Relaxed surfaces of SbSc2Br2 (P-3m1)

Miller indices refer to the conventional cell with roughly a = 4.0 Å, c = 9.7 Å. A slab's termination, or an adsorbate's site, needn't be the most stable one. Unless it was free, the lattice is the bulk crystal's, which may come from another functional.

A (0001) slab (4 Br, 2 Sb and 4 Sc atoms), relaxed in r2SCAN:
10
Lattice="3.9969 0 0 -1.9985 3.4614 0 0 0 31.5156" pbc="T T F"
Br 0 2.308 7.44
Sc 1.998 1.154 9.063
Sb 0 0 10.739
Sc 0 2.308 12.413
Br 1.998 1.154 14.033
Br 0 2.308 17.483
Sc 1.998 1.154 19.102
Sb 0 0 20.777
Sc 0 2.308 22.452
Br 1.998 1.154 24.076
